Relaxed structures: Fm-3m Pt(111) on Pnma Pt3Ge2(001)

14 cells of Pt(111) on 1 of Pt3Ge2(001), with [2-31] along [010]; the film is strained by +2.8% and −3.7% in the plane and +0.6% along its normal. The learned potential PET-MAD placed the film on the substrate, for up to three pairs of terminations. DFT then relaxed up to 6 Å on each side of the interface, with the rest of the substrate held and the rest of the film rigid, and the same atoms of each slab alone.

The slab of Pnma Pt3Ge2(001) alone (32 Ge and 48 Pt atoms), relaxed in r2SCAN+rVV10:
80
Lattice="7.5684 0 0 0 12.2836 0 0 0 28.8" pbc="T T F"
Ge 3.711 9.257 6.849
Pt 5.719 9.594 8.271
Pt 1.859 8.842 8.421
Ge 3.654 3.029 8.478
Ge 1.828 6.392 8.535
Pt 4.182 7.293 8.467
Pt 3.398 11.146 8.539
Pt 7.119 7.311 8.561
Pt 0.437 11.117 8.64
Ge 5.746 12.048 8.567
Pt 4.246 1.113 10.03
Pt 5.679 3.5 10.029
Pt 3.335 5.029 9.963
Ge 5.692 6 10.038
Ge 1.881 0.149 10.107
Pt 7.089 1.144 10.128
Pt 0.48 4.994 10.065
Ge 3.894 9.206 10.105
Ge 7.457 9.206 10.135
Pt 1.892 2.641 10.254
Pt 1.894 8.754 11.668
Ge 3.929 3.109 11.803
Ge 7.438 3.118 11.791
Ge 1.886 6.193 11.813
Pt 4.23 7.226 11.795
Pt 3.347 11.169 11.819
Pt 7.111 7.239 11.851
Pt 5.673 9.631 11.941
Pt 0.458 11.163 11.87
Ge 5.688 12.175 11.858
Pt 1.892 2.667 13.311
Ge 1.892 0.116 13.513
Pt 4.225 1.121 13.528
Pt 7.128 1.121 13.528
Ge 0.196 9.159 13.541
Ge 3.589 9.159 13.541
Pt 0.449 5.053 13.557
Pt 3.336 5.053 13.557
Ge 5.676 6.065 13.555
Pt 5.676 3.502 13.734
Pt 5.676 9.644 15.062
Pt 0.449 11.195 15.239
Pt 3.336 11.195 15.239
Ge 5.676 12.206 15.241
Ge 0.196 3.018 15.255
Ge 3.589 3.018 15.255
Ge 1.892 6.258 15.283
Pt 4.225 7.263 15.267
Pt 7.128 7.263 15.267
Pt 1.892 8.809 15.484
Pt 5.665 3.467 16.836
Pt 3.317 5.032 16.946
Ge 5.659 6.016 16.936
Ge 1.897 0.073 16.984
Pt 4.261 1.075 16.962
Pt 7.111 1.088 17.019
Pt 0.442 5.022 16.966
Ge 3.897 9.264 17.001
Ge 7.437 9.29 16.98
Pt 1.896 2.627 17.096
Pt 1.875 8.816 18.505
Pt 4.271 7.265 18.647
Pt 7.138 7.254 18.639
Ge 3.899 3.082 18.673
Ge 7.441 3.112 18.697
Ge 1.904 6.329 18.748
Pt 5.674 9.619 18.72
Pt 3.299 11.163 18.695
Pt 0.418 11.177 18.776
Ge 5.649 12.106 18.822
Ge 1.948 0.281 20.235
Pt 4.259 1.184 20.246
Pt 1.888 2.742 20.238
Pt 3.32 4.993 20.182
Ge 5.612 5.933 20.242
Pt 7.164 1.171 20.32
Pt 0.364 5.038 20.309
Ge 0.113 9.16 20.302
Pt 5.644 3.442 20.493
Ge 0.1 3.126 21.978

The strained slab of Fm-3m Pt(111) alone (84 Pt atoms), relaxed in r2SCAN+rVV10:
84
Lattice="7.5684 0 0 0 12.2836 0 0 0 25.6" pbc="T T F"
Pt 3.383 0.467 7.16
Pt 0.68 1.344 7.16
Pt 5.546 2.222 7.161
Pt 2.843 3.099 7.161
Pt 0.139 3.977 7.161
Pt 5.004 4.854 7.161
Pt 2.301 5.731 7.161
Pt 7.167 6.609 7.161
Pt 4.463 7.486 7.16
Pt 1.761 8.364 7.16
Pt 6.626 9.241 7.16
Pt 3.924 10.118 7.16
Pt 1.22 10.995 7.16
Pt 6.086 11.873 7.16
Pt 4.968 0.717 9.437
Pt 2.265 1.595 9.438
Pt 7.132 2.472 9.438
Pt 4.429 3.35 9.438
Pt 1.727 4.227 9.438
Pt 6.592 5.105 9.438
Pt 3.889 5.982 9.438
Pt 1.185 6.86 9.438
Pt 6.05 7.737 9.438
Pt 3.346 8.614 9.438
Pt 0.642 9.491 9.437
Pt 5.507 10.369 9.437
Pt 2.804 11.246 9.437
Pt 0.101 12.123 9.437
Pt 1.682 0.099 11.683
Pt 6.547 0.976 11.683
Pt 3.845 1.854 11.683
Pt 1.143 2.731 11.683
Pt 6.009 3.609 11.683
Pt 3.306 4.486 11.683
Pt 0.603 5.364 11.683
Pt 5.468 6.241 11.683
Pt 2.765 7.118 11.683
Pt 0.061 7.996 11.683
Pt 4.926 8.873 11.683
Pt 2.223 9.75 11.683
Pt 7.088 10.628 11.683
Pt 4.385 11.505 11.683
Pt 3.272 0.347 13.929
Pt 0.569 1.224 13.929
Pt 5.435 2.102 13.929
Pt 2.732 2.979 13.929
Pt 0.029 3.856 13.929
Pt 4.894 4.734 13.929
Pt 2.191 5.611 13.929
Pt 7.057 6.489 13.929
Pt 4.354 7.366 13.929
Pt 1.651 8.243 13.929
Pt 6.516 9.121 13.929
Pt 3.813 9.998 13.929
Pt 1.11 10.876 13.929
Pt 5.975 11.753 13.929
Pt 4.886 0.625 16.189
Pt 2.183 1.502 16.189
Pt 7.048 2.38 16.189
Pt 4.345 3.257 16.189
Pt 1.642 4.135 16.189
Pt 6.508 5.012 16.189
Pt 3.805 5.889 16.189
Pt 1.102 6.767 16.189
Pt 5.967 7.644 16.189
Pt 3.264 8.521 16.189
Pt 0.561 9.399 16.189
Pt 5.427 10.276 16.189
Pt 2.724 11.154 16.189
Pt 0.021 12.031 16.189
Pt 1.642 0.032 18.489
Pt 6.507 0.909 18.489
Pt 3.804 1.786 18.489
Pt 1.101 2.664 18.489
Pt 5.967 3.541 18.489
Pt 3.264 4.419 18.489
Pt 0.561 5.296 18.489
Pt 5.426 6.173 18.489
Pt 2.723 7.051 18.489
Pt 0.02 7.928 18.489
Pt 4.886 8.806 18.489
Pt 2.183 9.683 18.489
Pt 7.048 10.56 18.489
Pt 4.345 11.438 18.489

The interface (32 Ge and 132 Pt atoms), relaxed in r2SCAN+rVV10:
164
Lattice="7.5684 0 0 0 12.2836 0 0 0 40.96" pbc="T T F"
Ge 0.106 3.059 6.784
Ge 3.685 3.066 6.782
Pt 5.678 3.48 8.181
Ge 5.675 6.035 8.338
Pt 4.197 1.144 8.496
Pt 7.163 1.141 8.495
Pt 1.897 2.645 8.479
Pt 0.403 4.982 8.51
Pt 3.383 4.98 8.511
Ge 1.895 0.149 8.555
Ge 1.893 6.31 9.996
Pt 4.266 7.272 10.034
Pt 7.09 7.278 10.03
Ge 5.677 12.05 9.971
Ge 3.924 3.106 10.122
Ge 7.431 3.107 10.119
Pt 1.896 8.787 10.058
Pt 0.46 11.13 10.066
Pt 3.326 11.13 10.068
Pt 5.677 9.585 10.284
Pt 1.892 2.617 11.603
Ge 0.134 9.171 11.732
Ge 3.655 9.171 11.734
Ge 1.891 0.09 11.77
Pt 4.249 1.107 11.758
Pt 7.103 1.108 11.758
Pt 0.471 5.049 11.805
Pt 3.317 5.042 11.81
Ge 5.678 6.083 11.778
Pt 5.677 3.537 11.919
Pt 5.676 9.644 13.296
Ge 0.196 3.018 13.488
Ge 3.589 3.018 13.488
Ge 1.892 6.258 13.516
Pt 4.225 7.263 13.501
Pt 7.128 7.263 13.501
Pt 0.449 11.195 13.473
Pt 3.336 11.195 13.473
Ge 5.676 12.206 13.474
Pt 1.892 8.809 13.718
Pt 5.676 3.475 14.985
Ge 1.892 0.077 15.228
Pt 4.233 1.089 15.23
Pt 7.12 1.089 15.23
Pt 0.441 5.021 15.201
Pt 3.344 5.021 15.201
Ge 5.676 6.026 15.186
Ge 3.98 9.266 15.214
Ge 7.373 9.266 15.214
Pt 1.892 2.64 15.407
Pt 4.194 7.237 16.833
Pt 1.793 8.765 16.784
Ge 1.852 6.247 16.928
Pt 3.341 11.096 16.928
Ge 5.735 12.099 16.899
Ge 7.414 3.112 16.99
Ge 3.904 3.337 16.95
Pt 7.024 7.19 17.029
Pt 5.672 9.601 17.063
Pt 0.497 11.209 17.071
Pt 4.272 1.251 18.165
Pt 1.915 2.748 18.336
Ge 2.001 0.301 18.47
Ge 3.648 9.004 18.538
Pt 7.037 1.153 18.638
Pt 3.386 5.151 18.649
Pt 0.53 5.04 18.654
Pt 5.685 3.591 18.754
Ge 0.142 8.911 18.867
Ge 5.742 6.087 18.961
Pt 6.232 10.852 19.47
Pt 4.118 7.249 20.411
Pt 2.103 9.167 20.43
Pt 7.433 7.043 20.506
Pt 1.422 1.19 20.621
Ge 2.02 5.674 20.6
Pt 4.138 0.687 20.709
Ge 6.225 2.247 20.772
Ge 4.272 10.507 20.869
Ge 0.586 11.111 20.907
Pt 0.247 2.769 22.596
Pt 5.08 3.616 22.572
Pt 2.373 4.479 22.633
Pt 6.187 10.619 22.592
Pt 7.191 5.376 22.659
Pt 1.789 7.13 22.674
Pt 3.977 8.833 22.685
Pt 2.927 1.908 22.795
Pt 4.551 6.182 22.772
Pt 6.633 8.003 22.796
Pt 5.682 0.987 22.898
Pt 1.248 9.74 22.908
Pt 0.771 0.123 22.983
Pt 3.452 11.533 22.953
Pt 1.753 3.022 25.012
Pt 6.638 3.89 24.973
Pt 3.922 4.746 25.02
Pt 1.22 5.644 25.023
Pt 3.365 7.382 25.035
Pt 5.532 9.148 25.031
Pt 7.176 1.29 25.136
Pt 4.463 2.155 25.086
Pt 6.075 6.496 25.084
Pt 0.659 8.253 25.093
Pt 2.873 10.022 25.117
Pt 0.127 10.903 25.14
Pt 5.057 11.79 25.137
Pt 2.336 0.399 25.192
Pt 6.028 2.42 27.342
Pt 3.312 3.286 27.326
Pt 0.609 4.155 27.304
Pt 5.477 5.025 27.328
Pt 2.774 5.902 27.329
Pt 0.074 6.774 27.346
Pt 4.933 7.655 27.333
Pt 2.239 8.528 27.333
Pt 3.891 0.653 27.387
Pt 1.165 1.541 27.371
Pt 7.092 9.406 27.352
Pt 4.42 10.286 27.356
Pt 1.712 11.165 27.381
Pt 6.586 12.058 27.386
Pt 0.58 0.029 29.6
Pt 5.445 0.907 29.6
Pt 2.742 1.784 29.6
Pt 0.039 2.662 29.6
Pt 4.904 3.539 29.6
Pt 2.201 4.417 29.6
Pt 7.067 5.294 29.6
Pt 4.364 6.171 29.6
Pt 1.661 7.049 29.6
Pt 6.526 7.926 29.6
Pt 3.823 8.803 29.6
Pt 1.12 9.681 29.6
Pt 5.986 10.558 29.6
Pt 3.283 11.436 29.6
Pt 2.193 0.308 31.86
Pt 7.059 1.185 31.86
Pt 4.356 2.062 31.86
Pt 1.653 2.94 31.86
Pt 6.518 3.817 31.86
Pt 3.815 4.695 31.86
Pt 1.112 5.572 31.86
Pt 5.978 6.449 31.86
Pt 3.275 7.327 31.86
Pt 0.572 8.204 31.86
Pt 5.437 9.082 31.86
Pt 2.734 9.959 31.86
Pt 0.031 10.836 31.86
Pt 4.896 11.714 31.86
Pt 3.815 0.592 34.16
Pt 1.112 1.469 34.16
Pt 5.977 2.347 34.16
Pt 3.274 3.224 34.16
Pt 0.571 4.101 34.16
Pt 5.436 4.979 34.16
Pt 2.733 5.856 34.16
Pt 0.03 6.734 34.16
Pt 4.896 7.611 34.16
Pt 2.193 8.489 34.16
Pt 7.058 9.366 34.16
Pt 4.355 10.243 34.16
Pt 1.652 11.121 34.16
Pt 6.518 11.998 34.16

The slab of Pnma Pt3Ge2(001) alone (32 Ge and 48 Pt atoms), relaxed in r2SCAN+rVV10:
80
Lattice="7.5684 0 0 0 12.2836 0 0 0 28.8" pbc="T T F"
Ge 0.106 3.059 6.842
Ge 3.685 3.066 6.84
Pt 5.678 3.48 8.239
Ge 5.675 6.035 8.396
Pt 1.897 2.645 8.537
Ge 1.895 0.149 8.613
Pt 4.197 1.144 8.554
Pt 7.163 1.141 8.553
Pt 0.403 4.982 8.568
Pt 3.383 4.98 8.569
Ge 5.677 12.05 10.028
Ge 1.893 6.31 10.054
Pt 4.266 7.272 10.092
Pt 7.09 7.278 10.088
Pt 1.896 8.787 10.116
Pt 0.46 11.13 10.124
Pt 3.326 11.13 10.126
Ge 3.924 3.106 10.18
Ge 7.431 3.107 10.177
Pt 5.677 9.585 10.342
Pt 1.892 2.617 11.661
Ge 1.891 0.09 11.828
Pt 4.249 1.107 11.816
Pt 7.103 1.108 11.815
Ge 5.678 6.083 11.836
Ge 0.134 9.171 11.79
Ge 3.655 9.171 11.792
Pt 0.471 5.049 11.863
Pt 3.317 5.042 11.868
Pt 5.677 3.537 11.977
Pt 5.676 9.644 13.353
Ge 0.196 3.018 13.546
Ge 3.589 3.018 13.546
Pt 0.449 11.195 13.53
Pt 3.336 11.195 13.53
Ge 5.676 12.206 13.532
Ge 1.892 6.258 13.574
Pt 4.225 7.263 13.559
Pt 7.128 7.263 13.559
Pt 1.892 8.809 13.775
Pt 5.676 3.475 15.042
Ge 5.676 6.026 15.244
Ge 1.892 0.077 15.286
Pt 4.233 1.089 15.287
Pt 7.12 1.089 15.287
Pt 0.441 5.021 15.259
Pt 3.344 5.021 15.259
Ge 3.98 9.266 15.272
Ge 7.373 9.266 15.272
Pt 1.892 2.64 15.464
Pt 1.892 8.794 16.874
Ge 3.91 3.104 17.039
Ge 7.443 3.104 17.039
Ge 1.892 6.243 16.952
Pt 4.258 7.238 16.953
Pt 7.095 7.238 16.953
Pt 0.474 11.187 17.019
Pt 3.31 11.187 17.018
Ge 5.676 12.195 17.005
Pt 5.676 9.654 17.125
Pt 1.892 2.715 18.471
Pt 4.244 1.147 18.695
Pt 7.109 1.146 18.694
Pt 5.676 3.478 18.687
Pt 0.464 5.032 18.658
Pt 3.321 5.032 18.658
Ge 0.134 9.148 18.661
Ge 3.65 9.148 18.661
Ge 1.892 0.276 18.833
Ge 5.676 5.972 18.829
Pt 5.676 9.614 20.166
Ge 5.676 12.1 20.207
Ge 1.892 6.29 20.267
Pt 4.155 7.274 20.323
Pt 7.198 7.274 20.324
Pt 0.435 11.118 20.264
Pt 3.349 11.118 20.264
Pt 1.892 8.863 20.614
Ge 3.954 9.193 22.013
Ge 7.398 9.195 22.013

The interface (32 Ge and 132 Pt atoms), relaxed in r2SCAN+rVV10:
164
Lattice="7.5684 0 0 0 12.2836 0 0 0 40.96" pbc="T T F"
Ge 0.092 9.242 6.808
Ge 3.7 9.252 6.807
Pt 5.679 9.644 8.236
Ge 1.889 6.27 8.336
Pt 1.897 8.779 8.435
Ge 5.675 12.196 8.389
Pt 4.211 7.31 8.481
Pt 7.149 7.307 8.479
Pt 0.41 11.128 8.556
Pt 3.376 11.127 8.556
Ge 1.893 0.221 10.014
Pt 0.486 5.011 9.987
Pt 3.3 5.011 9.982
Ge 5.676 5.959 9.963
Pt 4.261 1.144 10.07
Pt 7.094 1.151 10.069
Pt 5.675 3.49 10.064
Ge 3.914 9.215 10.136
Ge 7.442 9.217 10.133
Pt 1.896 2.686 10.266
Pt 1.892 8.727 11.613
Ge 3.904 3.128 11.717
Ge 7.454 3.13 11.713
Ge 1.893 6.174 11.759
Pt 4.25 7.232 11.786
Pt 7.102 7.234 11.784
Pt 0.468 11.175 11.792
Pt 3.319 11.167 11.797
Ge 5.677 12.201 11.787
Pt 5.676 9.665 11.94
Pt 1.892 2.667 13.266
Ge 1.892 0.116 13.468
Pt 4.225 1.121 13.483
Pt 7.128 1.121 13.483
Pt 0.449 5.053 13.511
Pt 3.336 5.053 13.511
Ge 5.676 6.065 13.509
Ge 0.196 9.159 13.496
Ge 3.589 9.159 13.496
Pt 5.676 3.502 13.688
Pt 5.676 9.644 15.017
Ge 0.196 3.018 15.209
Ge 3.589 3.018 15.209
Ge 1.892 6.258 15.237
Pt 4.225 7.263 15.222
Pt 7.128 7.263 15.222
Pt 0.449 11.195 15.194
Pt 3.336 11.195 15.194
Ge 5.676 12.206 15.195
Pt 1.892 8.809 15.439
Pt 5.666 3.515 16.721
Ge 1.921 0.221 16.785
Pt 1.896 2.672 16.946
Pt 7.08 1.16 17.006
Pt 0.469 5.055 16.963
Pt 3.32 5.059 16.996
Ge 5.675 6.011 16.953
Ge 4.033 9.034 17.025
Ge 7.374 8.995 17
Pt 4.306 1.158 17.06
Pt 0.469 11.064 18.108
Pt 3.338 11.073 18.176
Pt 1.919 8.746 18.482
Ge 7.371 3.204 18.613
Ge 5.716 11.938 18.601
Pt 4.293 7.149 18.737
Pt 7.14 7.124 18.724
Ge 3.72 3.288 18.827
Pt 5.741 9.437 18.815
Ge 1.907 6.227 18.891
Pt 1.951 1.439 19.379
Pt 5.622 3.042 20.405
Pt 0.312 4.915 20.378
Pt 3.394 5.131 20.511
Ge 5.747 6.314 20.634
Pt 4.451 11.018 20.615
Pt 7.265 11.373 20.621
Ge 1.932 9.839 20.699
Ge 3.839 1.15 20.872
Ge 0.034 1.535 20.875
Pt 1.887 1.549 22.584
Pt 5.656 7.682 22.616
Pt 0.786 8.56 22.565
Pt 3.495 9.386 22.618
Pt 7.278 3.327 22.663
Pt 2.345 4.178 22.729
Pt 5.079 5.045 22.735
Pt 2.925 6.792 22.654
Pt 4.539 2.439 22.843
Pt 0.268 5.995 22.784
Pt 6.143 10.257 22.771
Pt 1.347 11.179 22.79
Pt 6.699 0.615 22.922
Pt 4.003 12.069 22.973
Pt 1.242 3.032 24.999
Pt 6.648 4.788 25.032
Pt 4.491 6.538 25.026
Pt 7.184 7.433 25.023
Pt 2.325 8.284 24.962
Pt 5.014 9.155 25.004
Pt 0.151 10.027 25.039
Pt 0.76 0.385 25.091
Pt 3.4 1.28 25.111
Pt 6.143 2.151 25.085
Pt 3.927 3.919 25.059
Pt 1.782 5.676 25.062
Pt 2.856 10.888 25.101
Pt 5.593 11.777 25.164
Pt 0.121 1.892 27.329
Pt 2.793 2.774 27.324
Pt 5.505 3.645 27.307
Pt 0.634 4.521 27.312
Pt 3.339 5.402 27.325
Pt 6.04 6.276 27.317
Pt 1.175 7.156 27.309
Pt 3.871 8.027 27.287
Pt 6.575 8.902 27.31
Pt 1.714 9.765 27.309
Pt 2.28 0.125 27.355
Pt 4.979 1.013 27.356
Pt 4.422 10.644 27.35
Pt 7.155 11.532 27.354
Pt 6.545 0.744 29.576
Pt 1.68 1.622 29.576
Pt 4.383 2.499 29.576
Pt 7.086 3.377 29.576
Pt 2.22 4.254 29.576
Pt 4.923 5.131 29.576
Pt 0.058 6.009 29.576
Pt 2.761 6.886 29.576
Pt 5.464 7.764 29.576
Pt 0.599 8.641 29.576
Pt 3.302 9.518 29.576
Pt 6.005 10.396 29.576
Pt 1.139 11.273 29.576
Pt 3.842 12.15 29.576
Pt 0.59 0.466 31.836
Pt 3.293 1.344 31.836
Pt 5.997 2.221 31.836
Pt 1.131 3.098 31.836
Pt 3.834 3.976 31.836
Pt 6.537 4.853 31.836
Pt 1.672 5.731 31.836
Pt 4.375 6.608 31.836
Pt 7.078 7.485 31.836
Pt 2.212 8.363 31.836
Pt 4.915 9.24 31.836
Pt 0.05 10.118 31.836
Pt 2.753 10.995 31.836
Pt 5.456 11.872 31.836
Pt 2.212 0.182 34.136
Pt 4.915 1.059 34.136
Pt 0.049 1.937 34.136
Pt 2.752 2.814 34.136
Pt 5.455 3.692 34.136
Pt 0.59 4.569 34.136
Pt 3.293 5.446 34.136
Pt 5.996 6.324 34.136
Pt 1.131 7.201 34.136
Pt 3.834 8.079 34.136
Pt 6.537 8.956 34.136
Pt 1.671 9.833 34.136
Pt 4.374 10.711 34.136
Pt 7.077 11.588 34.136

The slab of Pnma Pt3Ge2(001) alone (32 Ge and 48 Pt atoms), relaxed in r2SCAN+rVV10:
80
Lattice="7.5684 0 0 0 12.2836 0 0 0 28.8" pbc="T T F"
Ge 0.092 9.242 6.855
Ge 3.7 9.252 6.854
Pt 5.679 9.644 8.283
Ge 1.889 6.27 8.383
Ge 5.675 12.196 8.437
Pt 4.211 7.31 8.528
Pt 7.149 7.307 8.526
Pt 1.897 8.779 8.482
Pt 0.41 11.128 8.603
Pt 3.376 11.127 8.603
Pt 0.486 5.011 10.034
Pt 3.3 5.011 10.029
Ge 5.676 5.959 10.01
Ge 1.893 0.221 10.061
Pt 4.261 1.144 10.117
Pt 7.094 1.151 10.115
Pt 5.675 3.49 10.111
Ge 3.914 9.215 10.183
Ge 7.442 9.217 10.18
Pt 1.896 2.686 10.313
Pt 1.892 8.727 11.66
Ge 3.904 3.128 11.764
Ge 7.454 3.13 11.76
Ge 1.893 6.174 11.806
Pt 4.25 7.232 11.833
Pt 7.102 7.234 11.831
Pt 0.468 11.175 11.839
Pt 3.319 11.167 11.844
Ge 5.677 12.201 11.834
Pt 5.676 9.665 11.987
Pt 1.892 2.667 13.313
Ge 1.892 0.116 13.515
Pt 4.225 1.121 13.53
Pt 7.128 1.121 13.53
Ge 0.196 9.159 13.543
Ge 3.589 9.159 13.543
Pt 0.449 5.053 13.558
Pt 3.336 5.053 13.558
Ge 5.676 6.065 13.556
Pt 5.676 3.502 13.735
Pt 5.676 9.644 15.063
Pt 0.449 11.195 15.241
Pt 3.336 11.195 15.241
Ge 5.676 12.206 15.242
Ge 0.196 3.018 15.256
Ge 3.589 3.018 15.256
Ge 1.892 6.258 15.284
Pt 4.225 7.263 15.269
Pt 7.128 7.263 15.269
Pt 1.892 8.809 15.486
Pt 5.676 3.482 16.874
Ge 5.676 6.028 16.947
Ge 1.892 0.068 16.986
Pt 4.26 1.084 16.99
Pt 7.092 1.084 16.99
Pt 0.464 5.029 16.956
Pt 3.32 5.029 16.955
Ge 3.896 9.273 17.035
Ge 7.456 9.272 17.035
Pt 1.892 2.619 17.113
Pt 1.892 8.83 18.476
Pt 4.245 7.269 18.631
Pt 7.108 7.269 18.63
Ge 3.906 3.108 18.654
Ge 7.446 3.108 18.654
Pt 5.676 9.591 18.678
Pt 0.46 11.152 18.71
Pt 3.324 11.152 18.71
Ge 1.892 6.354 18.794
Ge 5.676 12.057 18.837
Ge 1.892 0.197 20.223
Pt 1.892 2.685 20.19
Ge 5.676 5.998 20.22
Pt 4.213 1.174 20.291
Pt 7.139 1.174 20.291
Pt 0.379 5.025 20.28
Pt 3.405 5.025 20.28
Pt 5.676 3.452 20.577
Ge 0.151 3.127 22.004
Ge 3.633 3.126 22.004
